Relaxed point defects in PtO2 (P-3m1)

Each is one defect in a periodic cell, named by the atoms that it adds and removes. Nearby atoms may have rearranged, and its site needn't be the most stable one. Unless it was free, the lattice is the bulk crystal's, which may come from another functional.

Si in place of one O atom (O47Pt24Si, charge +4), loosely relaxed in r2SCAN+rVV10:
72
Lattice="6.2442 0 -8.0486 -3.1221 5.4076 -8.0486 3.1221 5.4076 8.0486" pbc="T T T"
Pt 3.123 5.377 -12.027
O 1.572 4.492 -11.119
O 4.677 4.494 -11.122
O 3.124 7.214 -11.104
O 1.565 6.297 -8.988
O 4.687 6.31 -8.98
O 3.114 3.593 -8.948
Pt 0.011 5.395 -8.056
Pt 6.246 0.082 -8.028
Pt 4.751 2.65 -8.012
Pt 3.125 5.394 -8.049
Pt 6.243 5.409 -8.044
Pt 1.556 8.104 -8.048
Pt 4.686 8.114 -8.042
O 3.133 1.785 -7.111
O -1.56 4.525 -7.112
O 1.559 4.5 -7.108
O 4.69 4.489 -7.104
O -0.008 7.194 -7.116
O 3.121 7.206 -7.144
O 6.243 7.203 -7.1
O 4.685 9.93 -7.116
Si 6.242 1.825 -6.154
O 4.936 1.051 -5.166
O 6.244 3.323 -5.164
O -1.816 6.461 -5.168
O -0.03 3.611 -4.964
O 3.108 3.621 -4.954
O 1.548 6.341 -4.962
O 4.666 6.29 -4.958
O 3.155 9.014 -4.963
O 6.244 9.004 -4.952
Pt 3.14 0.013 -4.047
Pt 1.543 2.722 -4.023
Pt 4.65 2.729 -3.977
Pt -0.015 5.423 -4.045
Pt 3.102 5.425 -4.017
Pt 6.244 5.398 -4.041
Pt -1.527 8.137 -3.978
Pt 1.583 8.129 -4.018
Pt 4.685 8.094 -4.017
Pt 7.804 8.095 -4.021
O 0.001 1.806 -3.082
O 3.111 1.823 -3.075
O 4.661 4.511 -3.068
O 7.827 4.514 -3.072
O 1.493 4.55 -3.096
O 6.246 7.142 -3.089
O 0.012 7.235 -3.071
O 3.123 7.214 -3.074
O 1.63 9.96 -3.098
O 1.565 0.897 -0.95
O -0.001 3.595 -0.933
O 3.124 3.602 -0.899
O 6.239 3.6 -0.939
O 1.559 6.312 -0.925
O 4.675 6.298 -0.931
O 7.802 6.304 -0.948
O 0.005 9.021 -0.889
O 3.128 9.003 -0.933
Pt 1.493 2.65 0.035
Pt 3.117 5.395 0.007
Pt 6.234 5.395 -0.006
Pt 1.56 8.115 0.014
Pt 4.688 8.103 0.009
O 1.55 4.488 0.948
O 4.687 4.497 0.942
O 3.123 7.207 0.915
O 3.139 3.618 3.094
O 1.575 6.288 3.086
O 4.7 6.34 3.081
Pt 3.144 5.423 4.024

Si in place of one O atom (O47Pt24Si, charge -1, atomic moments summing to 0.9 μB), loosely relaxed in r2SCAN+rVV10:
72
Lattice="6.2442 0 -8.0486 -3.1221 5.4076 -8.0486 3.1221 5.4076 8.0486" pbc="T T T"
Pt 3.183 5.412 -12.086
O 1.593 4.563 -11.189
O 4.688 4.489 -11.103
O 3.149 7.221 -11.139
O 2.929 3.679 -9.125
O 1.504 6.309 -9.003
O 4.647 6.256 -9.007
Pt 3.058 5.395 -8.077
Pt 4.651 8.06 -8.082
Pt 4.62 2.702 -7.991
Pt -0.043 5.396 -8.042
Pt 6.211 5.378 -8.034
Pt 6.211 10.765 -7.995
O 3.029 1.804 -7.127
O -1.59 4.43 -7.114
O 1.514 4.487 -7.127
O 4.601 4.519 -7.107
O 0.034 7.198 -7.068
O 3.088 7.19 -7.087
O 6.208 7.181 -7.123
O 4.64 9.836 -7.126
Si 6.118 1.73 -6.629
O 5.185 1.188 -5.308
O 0.007 3.579 -4.952
O 3.13 3.625 -4.957
O 6.285 3.596 -5.007
O -1.543 6.346 -5.01
O 1.578 6.303 -4.962
O 6.266 9.008 -4.961
O 4.675 6.323 -4.947
O 3.105 9.015 -4.931
Pt 3.141 0.017 -4.032
Pt -1.549 2.693 -4.007
Pt 1.576 2.694 -4.013
Pt 4.718 2.751 -4.033
Pt 0.016 5.393 -4.036
Pt 3.124 5.419 -4.004
Pt 6.247 5.424 -4.029
Pt -1.53 8.124 -4.005
Pt 1.558 8.112 -3.998
Pt 4.685 8.131 -4.015
O 0.01 1.797 -3.064
O 3.184 1.814 -3.122
O 1.554 4.507 -3.078
O 4.682 4.516 -3.056
O 7.789 4.506 -3.074
O -0.003 7.177 -3.086
O 3.126 7.22 -3.065
O 6.246 7.2 -3.076
O 1.439 9.846 -2.998
O -0.042 8.802 -1.073
O 3.191 3.649 -1.026
O 6.223 3.589 -0.964
O 1.528 6.259 -0.954
O 4.658 6.3 -0.969
O 3.06 9.013 -0.97
O 1.507 0.926 -0.851
O 7.794 6.306 -0.896
O -0.01 3.551 -0.845
Pt 4.663 2.7 -0.015
Pt 3.108 5.395 -0.017
Pt 6.214 5.392 -0.012
Pt 1.518 8.065 -0.035
Pt 4.624 8.112 -0.042
Pt 1.545 2.694 0.163
O 4.662 4.496 0.928
O 1.57 4.542 0.983
O 3.088 7.195 0.953
O 3.132 3.609 3.097
O 1.567 6.323 3.085
O 4.671 6.296 3.117
Pt 3.121 5.402 4.049

Si in place of one O atom (O47Pt24Si, charge +1, atomic moments summing to 0.9 μB), loosely relaxed in r2SCAN+rVV10:
72
Lattice="6.2442 0 -8.0486 -3.1221 5.4076 -8.0486 3.1221 5.4076 8.0486" pbc="T T T"
Pt 3.122 5.412 -15.906
Pt 3.117 5.379 -12.022
Pt 4.703 8.112 -12.019
O 1.552 4.493 -11.127
O 4.69 4.492 -11.135
O 3.117 7.2 -11.087
O 3.027 3.655 -9.037
O 1.533 6.327 -8.992
O 4.681 6.302 -9.011
Pt 3.104 5.422 -8.069
Pt 4.691 8.103 -8.069
Pt 1.555 2.724 -8.048
Pt -0.01 5.42 -8.018
Pt 4.717 2.72 -7.934
O 3.095 1.829 -7.081
O -1.536 4.452 -7.059
O 1.561 4.521 -7.106
O 4.659 4.563 -7.093
O 0.036 7.241 -7.087
O 3.119 7.212 -7.107
O 6.245 7.213 -7.118
O 4.659 9.857 -7.061
Si 6.265 1.799 -6.389
O 4.847 0.992 -5.061
O 6.239 3.302 -5.13
O -1.752 6.415 -5.081
O -0.018 3.586 -4.973
O 1.558 6.329 -4.969
O 4.664 6.296 -4.971
O 3.136 9.001 -4.962
O 3.116 3.602 -4.949
O 6.241 9.005 -4.948
Pt -0.014 5.412 -4.067
Pt 6.244 5.387 -4.067
Pt 1.545 2.706 -4.02
Pt 4.657 2.702 -3.974
Pt 3.111 5.41 -4.024
Pt 1.571 8.114 -4.013
Pt 4.681 8.093 -4.02
O -0.004 1.798 -3.081
O 3.102 1.801 -3.067
O 1.507 4.532 -3.103
O 4.685 4.511 -3.093
O 7.803 4.511 -3.083
O 6.247 7.147 -3.098
O 0.012 7.199 -3.077
O 3.124 7.203 -3.08
O 1.607 9.94 -3.089
O 3.223 3.67 -0.997
O 1.569 6.306 -0.958
O 0.008 8.903 -1.02
O 0.003 3.596 -0.873
O 6.258 3.629 -0.941
O 4.713 6.33 -0.939
O 3.114 9.034 -0.934
O 1.507 0.922 -0.812
O 7.859 6.328 -0.815
Pt 4.694 2.726 -0.009
Pt 0.003 5.424 0.001
Pt 3.145 5.425 -0.016
Pt 6.257 5.419 0.03
Pt 1.56 8.104 -0.013
Pt 1.535 2.725 0.116
O 4.689 4.518 0.941
O 1.59 4.564 0.958
O 3.13 7.214 0.951
O 3.124 3.601 3.106
O 1.579 6.293 3.079
O 4.684 6.323 3.086
Pt 3.131 5.409 4.032
Pt 6.252 5.411 3.997
Pt 1.561 8.093 4.024

Si in place of one O atom (O47Pt24Si, charge +3, atomic moments summing to 0.9 μB), loosely relaxed in r2SCAN+rVV10:
72
Lattice="6.2442 0 -8.0486 -3.1221 5.4076 -8.0486 3.1221 5.4076 8.0486" pbc="T T T"
Pt 3.122 5.372 -12.025
O 1.567 4.491 -11.122
O 4.683 4.49 -11.129
O 3.122 7.207 -11.102
O 3.095 3.612 -8.964
O 1.546 6.313 -8.983
O 4.676 6.309 -9.001
Pt 3.115 5.41 -8.056
Pt 4.686 8.106 -8.059
Pt 1.567 2.709 -8.036
Pt 4.756 2.696 -7.999
Pt -0.007 5.41 -8.04
Pt 6.243 0.063 -7.942
O 3.138 1.81 -7.103
O -1.557 4.488 -7.096
O 1.556 4.514 -7.105
O 4.687 4.53 -7.106
O -0.013 7.222 -7.108
O 3.114 7.212 -7.133
O 6.243 7.207 -7.112
O 4.678 9.893 -7.1
Si 6.251 1.772 -6.225
O 6.242 3.298 -5.163
O 4.916 1.032 -5.137
O -1.802 6.446 -5.147
O -0.027 3.598 -4.969
O 3.111 3.613 -4.956
O 1.551 6.336 -4.968
O 4.667 6.288 -4.962
O 3.151 9.006 -4.962
O 6.243 8.999 -4.95
Pt 3.138 0.008 -4.051
Pt -0.014 5.416 -4.058
Pt 1.545 2.714 -4.025
Pt 4.654 2.718 -3.982
Pt 3.105 5.417 -4.023
Pt 6.245 5.388 -4.05
Pt -1.532 8.126 -3.982
Pt 1.579 8.122 -4.018
Pt 4.685 8.09 -4.017
O 0.002 1.802 -3.083
O 3.109 1.813 -3.076
O 1.495 4.544 -3.104
O 4.668 4.507 -3.079
O 7.819 4.508 -3.077
O 6.248 7.136 -3.092
O 0.012 7.218 -3.079
O 3.123 7.207 -3.078
O 1.628 9.953 -3.096
O 0.006 8.936 -0.952
O 1.529 0.913 -0.895
O 0 3.617 -0.937
O 3.148 3.623 -0.92
O 6.239 3.611 -0.937
O 1.569 6.312 -0.947
O 4.695 6.315 -0.929
O 7.835 6.318 -0.897
O 3.128 9.016 -0.929
Pt 4.677 2.711 0.003
Pt 0 5.427 -0.01
Pt 3.129 5.412 -0.001
Pt 6.249 5.408 0.008
Pt 1.56 8.107 -0.003
Pt 1.488 2.699 0.052
O 1.556 4.531 0.946
O 4.689 4.511 0.943
O 3.13 7.213 0.926
O 3.135 3.612 3.096
O 1.578 6.285 3.086
O 4.696 6.332 3.082
Pt 3.141 5.415 4.028
Pt 1.561 8.09 4.026

Co in place of one Pt atom (CoO48Pt23, charge -2, atomic moments summing to 2.9 μB), relaxed in r2SCAN+rVV10:
72
Lattice="6.2442 0 -8.0486 -3.1221 5.4076 -8.0486 3.1221 5.4076 8.0486" pbc="T T T"
Pt 3.122 5.408 -12.085
O 1.564 4.507 -11.145
O 4.682 4.506 -11.145
O 3.124 7.207 -11.144
O 3.109 3.613 -9.001
O 1.572 6.317 -8.999
O 4.684 6.298 -8.999
Pt 1.562 2.704 -8.05
Pt 4.689 2.69 -8.05
Pt 4.694 8.127 -8.051
Pt -0.017 5.408 -8.048
Pt 3.123 5.408 -8.05
O 3.124 1.8 -7.106
O 6.241 1.837 -7.113
O -1.531 4.486 -7.11
O 1.573 4.498 -7.101
O 4.685 4.519 -7.1
O -0.003 7.208 -7.105
O 3.112 7.206 -7.101
O 6.245 7.212 -7.106
O 4.666 9.903 -7.124
O 4.681 0.903 -4.968
O 0.007 3.595 -4.961
O 3.122 3.605 -4.959
O 6.25 3.617 -4.958
O -1.559 6.311 -4.969
O 1.561 6.309 -4.961
O 4.683 6.309 -4.96
O 3.11 9.014 -4.962
O 6.245 9.011 -4.968
Pt 3.123 0 -4.025
Pt -1.56 2.704 -4.025
Pt 1.562 2.702 -4.017
Pt 4.686 2.705 -4.031
Pt 0 5.404 -4.032
Pt 3.122 5.408 -4.025
Pt 6.245 5.411 -4.017
Pt 1.558 8.111 -4.02
Pt 4.681 8.114 -4.032
O 0 1.804 -3.08
O 3.135 1.802 -3.089
O 1.561 4.505 -3.089
O 4.684 4.506 -3.089
O 7.804 4.504 -3.081
O -0.005 7.198 -3.092
O 3.122 7.21 -3.09
O 6.238 7.22 -3.09
O 1.564 9.912 -3.082
O 3.132 3.609 -0.951
O 1.56 6.296 -0.952
O 1.578 0.912 -0.927
O -0.001 3.603 -0.943
O 6.246 3.607 -0.945
O 4.671 6.317 -0.95
O 7.776 6.329 -0.941
O 0.004 8.979 -0.939
O 3.12 9.015 -0.942
Co 0 0 -0.001
Pt 1.551 2.688 0
Pt 4.682 2.704 -0.001
Pt 0 5.409 -0.002
Pt 3.121 5.406 -0.002
Pt 6.261 5.41 -0.003
Pt 1.553 8.124 0
O 1.56 4.517 0.947
O 4.673 4.498 0.947
O 3.135 7.202 0.949
O 3.121 3.609 3.094
O 1.563 6.309 3.095
O 4.681 6.308 3.096
Pt 1.561 2.704 4.024
Pt 3.122 5.408 4.036

Fe in place of one Pt atom (FeO48Pt23, charge -2, atomic moments summing to 3.9 μB), loosely relaxed in r2SCAN+rVV10:
72
Lattice="6.2442 0 -8.0486 -3.1221 5.4076 -8.0486 3.1221 5.4076 8.0486" pbc="T T T"
Pt 3.123 5.407 -12.078
O 1.562 4.503 -11.133
O 4.682 4.503 -11.134
O 3.123 7.206 -11.139
O 3.113 3.614 -8.997
O 1.566 6.313 -8.992
O 4.685 6.308 -8.99
Pt 4.685 2.69 -8.053
Pt 4.692 8.127 -8.051
Pt 1.562 2.704 -8.05
Pt -0.014 5.41 -8.046
Pt 3.124 5.411 -8.049
O 3.119 1.796 -7.107
O 6.238 1.82 -7.113
O -1.539 4.49 -7.105
O 1.567 4.504 -7.108
O 4.684 4.511 -7.107
O -0.002 7.206 -7.1
O 3.118 7.21 -7.104
O 6.243 7.212 -7.104
O 4.677 9.912 -7.123
O 4.685 0.902 -4.97
O 0.006 3.598 -4.962
O 3.125 3.608 -4.96
O 6.249 3.617 -4.957
O -1.558 6.313 -4.975
O 1.558 6.31 -4.971
O 4.688 6.309 -4.968
O 3.115 9.016 -4.96
O 6.245 9.012 -4.965
Pt 3.123 0 -4.025
Pt -1.56 2.704 -4.025
Pt 1.562 2.703 -4.02
Pt 4.687 2.703 -4.027
Pt -0.001 5.404 -4.031
Pt 3.121 5.408 -4.025
Pt 6.246 5.411 -4.019
Pt 1.558 8.111 -4.024
Pt 4.68 8.113 -4.03
O 0 1.803 -3.084
O 3.129 1.8 -3.091
O 1.557 4.506 -3.082
O 4.686 4.505 -3.081
O 7.802 4.503 -3.075
O -0.005 7.199 -3.095
O 3.12 7.207 -3.09
O 6.238 7.218 -3.09
O 1.56 9.913 -3.081
O 1.567 0.903 -0.929
O 0.001 3.603 -0.943
O 3.125 3.605 -0.948
O 6.246 3.61 -0.947
O 1.562 6.304 -0.944
O 4.677 6.311 -0.943
O 7.784 6.325 -0.947
O 0.006 8.995 -0.939
O 3.125 9.02 -0.94
Fe 0 0 -0.001
Pt 1.555 2.687 0
Pt 4.681 2.703 -0.001
Pt 0 5.41 -0.001
Pt 3.122 5.403 -0.002
Pt 6.259 5.409 -0.004
Pt 1.556 8.124 0.002
O 1.559 4.507 0.938
O 4.68 4.502 0.941
O 3.131 7.201 0.946
O 3.122 3.61 3.09
O 1.563 6.312 3.084
O 4.683 6.312 3.084
Pt 1.56 2.704 4.023
Pt 3.122 5.409 4.029

Fe in place of one Pt atom (FeO48Pt23, atomic moments summing to 2 μB), loosely relaxed in r2SCAN+rVV10:
72
Lattice="6.2442 0 -8.0486 -3.1221 5.4076 -8.0486 3.1221 5.4076 8.0486" pbc="T T T"
Pt 3.122 5.408 -12.067
O 1.56 4.505 -11.13
O 4.685 4.505 -11.13
O 3.123 7.211 -11.13
O 3.133 3.602 -8.979
O 1.551 6.304 -8.98
O 4.685 6.327 -8.977
Pt 4.703 2.677 -8.05
Pt 4.707 8.147 -8.05
Pt -0.032 5.411 -8.047
Pt 3.124 5.411 -8.05
O -1.636 4.548 -7.154
O 6.236 1.707 -7.134
O 3.134 1.796 -7.114
O 1.553 4.512 -7.122
O 4.684 4.495 -7.12
O -0.011 7.203 -7.111
O 3.138 7.22 -7.122
O 6.243 7.222 -7.113
O 4.764 9.971 -7.146
O 4.684 0.903 -4.957
O -0.003 3.609 -4.966
O 3.123 3.606 -4.964
O 6.242 3.602 -4.964
O -1.561 6.308 -4.959
O 1.562 6.309 -4.966
O 4.682 6.311 -4.964
O 3.128 9.014 -4.966
O 6.244 9.015 -4.959
Pt 3.122 0 -4.025
Pt -1.561 2.704 -4.024
Pt 1.561 2.704 -4.029
Pt 4.682 2.704 -4.02
Pt 0.001 5.409 -4.023
Pt 3.122 5.407 -4.024
Pt 6.244 5.407 -4.027
Pt 1.563 8.111 -4.03
Pt 4.685 8.111 -4.021
O 0.001 1.8 -3.091
O 3.117 1.801 -3.083
O 1.562 4.504 -3.086
O 4.683 4.506 -3.084
O 7.806 4.507 -3.091
O 0.003 7.214 -3.085
O 3.122 7.209 -3.085
O 6.247 7.205 -3.082
O 1.561 9.912 -3.093
O 1.48 0.845 -0.906
O 0.001 3.593 -0.937
O 3.107 3.595 -0.928
O 6.256 3.612 -0.938
O 1.56 6.32 -0.932
O 4.691 6.302 -0.93
O 7.88 6.266 -0.898
O 3.11 9.02 -0.937
O 0.008 9.109 -0.917
Fe 0 0 -0.002
Pt 1.539 2.668 0
Pt 4.683 2.703 -0.001
Pt 0 5.408 -0.001
Pt 3.119 5.405 -0.002
Pt 6.275 5.406 -0.004
Pt 1.54 8.137 -0.002
Pt 4.684 8.111 -0.002
O 1.559 4.489 0.926
O 4.693 4.511 0.928
O 3.111 7.215 0.927
O 3.122 3.604 3.08
O 1.559 6.31 3.081
O 4.684 6.31 3.08
Pt 1.562 2.704 4.023
Pt 3.122 5.407 4.017

Fe in place of one Pt atom (FeO48Pt23, charge +1, atomic moments summing to 3 μB), loosely relaxed in r2SCAN+rVV10:
72
Lattice="6.2442 0 -8.0486 -3.1221 5.4076 -8.0486 3.1221 5.4076 8.0486" pbc="T T T"
Pt 3.122 5.407 -12.068
O 1.561 4.504 -11.132
O 4.685 4.506 -11.132
O 3.122 7.21 -11.132
O 3.135 3.598 -8.978
O 1.549 6.303 -8.978
O 4.684 6.323 -8.974
Pt 3.12 5.408 -8.05
Pt 4.695 8.135 -8.052
Pt 1.561 2.704 -8.05
Pt 4.695 2.681 -8.047
Pt -0.025 5.409 -8.049
O -1.643 4.555 -7.156
O 4.766 9.963 -7.157
O 6.244 1.707 -7.149
O 3.132 1.794 -7.114
O 1.549 4.513 -7.123
O 4.683 4.492 -7.125
O -0.009 7.203 -7.113
O 3.135 7.216 -7.122
O 6.244 7.223 -7.119
O 4.684 0.902 -4.959
O -0.005 3.613 -4.965
O 3.122 3.606 -4.964
O 6.241 3.598 -4.966
O -1.562 6.309 -4.958
O 1.561 6.31 -4.964
O 4.683 6.309 -4.964
O 3.131 9.015 -4.966
O 6.244 9.015 -4.959
Pt 3.122 0 -4.025
Pt -1.561 2.704 -4.025
Pt 1.56 2.706 -4.029
Pt 4.68 2.703 -4.021
Pt 0.001 5.411 -4.021
Pt 3.123 5.407 -4.025
Pt 6.243 5.405 -4.029
Pt 1.565 8.112 -4.029
Pt 4.686 8.109 -4.021
O 0.001 1.801 -3.091
O 3.115 1.8 -3.084
O 1.561 4.506 -3.086
O 4.683 4.504 -3.086
O 7.806 4.506 -3.092
O 0.004 7.217 -3.084
O 3.123 7.209 -3.086
O 6.25 7.202 -3.084
O 1.561 9.913 -3.091
O 1.478 0.853 -0.894
O 0 3.592 -0.932
O 3.109 3.599 -0.928
O 6.254 3.612 -0.938
O 1.56 6.323 -0.925
O 4.694 6.302 -0.928
O 7.887 6.261 -0.895
O 3.112 9.021 -0.937
O -0.001 9.109 -0.902
Fe 0 0 -0.001
Pt 1.549 2.68 0.002
Pt 4.683 2.704 -0.001
Pt 0 5.407 -0.001
Pt 3.123 5.408 0
Pt 6.269 5.407 -0.002
Pt 1.549 8.134 -0.004
O 1.56 4.491 0.924
O 4.695 4.513 0.927
O 3.109 7.218 0.927
O 3.123 3.605 3.082
O 1.56 6.31 3.082
O 4.684 6.311 3.081
Pt 1.562 2.704 4.023
Pt 3.123 5.408 4.018

Fe in place of one Pt atom (FeO108Pt53, charge -1, atomic moments summing to 4.8 μB), loosely relaxed in r2SCAN+rVV10:
162
Lattice="6.2442 -10.8152 4.0243 -9.3663 5.4076 8.0486 -12.4883 -5.4076 0" pbc="T T T"
Fe 0 0 0
O -10.926 -6.311 0.935
O -7.809 -6.308 0.939
O -9.371 -3.609 0.94
O -6.243 -3.604 0.94
O -3.122 -3.602 0.941
O -1.564 -0.905 0.939
O -6.243 -12.625 3.085
O -7.802 -9.918 3.086
O -4.682 -9.917 3.085
O -1.56 -9.917 3.087
O -12.487 -7.213 3.088
O -9.362 -7.215 3.088
O -6.242 -7.214 3.087
O -3.12 -7.213 3.086
O 0.003 -7.213 3.087
O 3.124 -7.215 3.086
O -14.05 -4.506 3.088
O -10.926 -4.508 3.087
O -7.804 -4.509 3.085
O -4.683 -4.509 3.088
O -1.559 -4.508 3.087
O 1.564 -4.51 3.087
O -12.488 -1.798 3.089
O -9.366 -1.806 3.085
O -6.244 -1.805 3.087
O -3.125 -1.806 3.089
O -4.683 0.901 3.087
Pt -7.791 -13.54 4.027
Pt -4.695 -13.54 4.026
Pt -1.565 -13.523 4.023
Pt -9.359 -10.826 4.024
Pt -6.242 -10.826 4.026
Pt -3.124 -10.826 4.025
Pt 0.009 -10.818 4.025
Pt 3.148 -10.817 4.026
Pt -10.924 -8.115 4.023
Pt -7.803 -8.118 4.027
Pt -4.681 -8.118 4.024
Pt -1.557 -8.116 4.025
Pt 1.57 -8.118 4.026
Pt -12.488 -5.41 4.023
Pt -9.366 -5.411 4.022
Pt -6.244 -5.412 4.025
Pt -3.12 -5.411 4.024
Pt 0.004 -5.411 4.025
Pt -14.049 -2.703 4.023
Pt -10.929 -2.705 4.022
Pt -7.806 -2.707 4.023
Pt -4.683 -2.707 4.028
Pt -1.561 -2.705 4.023
Pt -9.367 -0.001 4.022
Pt -6.244 -0.002 4.024
Pt -3.122 -0.002 4.024
Pt -4.683 2.704 4.024
O -6.243 -14.413 4.967
O -7.802 -11.72 4.966
O -4.683 -11.72 4.966
O -1.559 -11.718 4.964
O 1.564 -11.717 4.965
O -12.487 -9.015 4.963
O -9.364 -9.017 4.964
O -6.24 -9.018 4.964
O -3.12 -9.016 4.964
O 0.003 -9.015 4.965
O 3.129 -9.017 4.967
O -14.049 -6.311 4.963
O -10.927 -6.311 4.962
O -7.804 -6.312 4.964
O -4.682 -6.312 4.964
O -1.559 -6.312 4.964
O 1.564 -6.312 4.965
O -15.611 -3.606 4.963
O -12.489 -3.606 4.963
O -9.367 -3.608 4.962
O -6.246 -3.609 4.965
O -3.122 -3.608 4.965
O -14.05 -0.901 4.964
O -10.927 -0.903 4.963
O -7.806 -0.904 4.962
O -4.684 -0.903 4.965
O -6.244 1.801 4.963
O -9.366 -12.616 7.11
O -10.927 -9.912 7.109
O -7.804 -9.911 7.112
O -4.683 -9.913 7.111
O -1.56 -9.915 7.109
O -12.489 -7.207 7.109
O -9.364 -7.206 7.109
O -6.243 -7.207 7.111
O -3.121 -7.209 7.111
O 0 -7.209 7.111
O -17.174 -4.504 7.108
O -14.051 -4.504 7.109
O -10.928 -4.503 7.11
O -7.806 -4.503 7.109
O -4.684 -4.504 7.111
O -1.561 -4.504 7.11
O -18.739 -1.798 7.106
O -15.613 -1.8 7.108
O -12.49 -1.799 7.11
O -9.37 -1.797 7.109
O -6.246 -1.798 7.11
O -3.123 -1.8 7.11
O -17.175 0.902 7.108
O -14.051 0.903 7.109
O -10.927 0.905 7.108
O -7.809 0.905 7.108
O -9.367 3.598 7.106
Pt -12.489 -10.813 8.05
Pt -9.366 -10.814 8.049
Pt -10.927 -8.109 8.046
Pt -15.615 -5.404 8.048
Pt -12.49 -5.405 8.049
Pt -9.366 -5.404 8.048
Pt -17.181 -2.697 8.048
Pt -14.053 -2.699 8.048
Pt -10.929 -2.698 8.049
Pt -7.807 -2.698 8.047
Pt -18.758 0 8.047
Pt -15.619 0.003 8.049
Pt -12.487 0.011 8.048
Pt -9.368 0.01 8.048
Pt -6.252 0.011 8.049
Pt -14.045 2.708 8.05
Pt -10.917 2.725 8.047
Pt -7.818 2.726 8.047
Pt -6.244 -10.814 8.052
Pt -14.05 -8.11 8.05
Pt -7.804 -8.108 8.05
Pt -4.682 -8.11 8.051
Pt -1.562 -8.112 8.051
Pt -6.245 -5.404 8.051
Pt -3.123 -5.406 8.05
Pt -4.686 -2.7 8.051
O -10.927 -11.716 8.987
O -12.485 -9.01 8.984
O -9.366 -9.01 8.986
O -6.244 -9.009 8.988
O -3.122 -9.017 8.985
O -17.174 -6.306 8.986
O -14.051 -6.307 8.986
O -10.927 -6.306 8.986
O -7.806 -6.306 8.988
O -4.684 -6.308 8.986
O -1.56 -6.309 8.986
O -18.735 -3.601 8.988
O -15.614 -3.602 8.986
O -12.49 -3.603 8.987
O -9.368 -3.602 8.987
O -6.249 -3.601 8.985
O -3.123 -3.602 8.985
O -14.051 -0.899 8.987
O -10.929 -0.898 8.989
O -7.808 -0.898 8.988
O -9.367 1.81 8.987
O -14.046 -9.91 11.135
O -12.488 -7.214 11.133
O -9.367 -7.211 11.134
O -6.24 -7.206 11.133
O -7.801 -4.507 11.135
O -4.685 -4.504 11.138
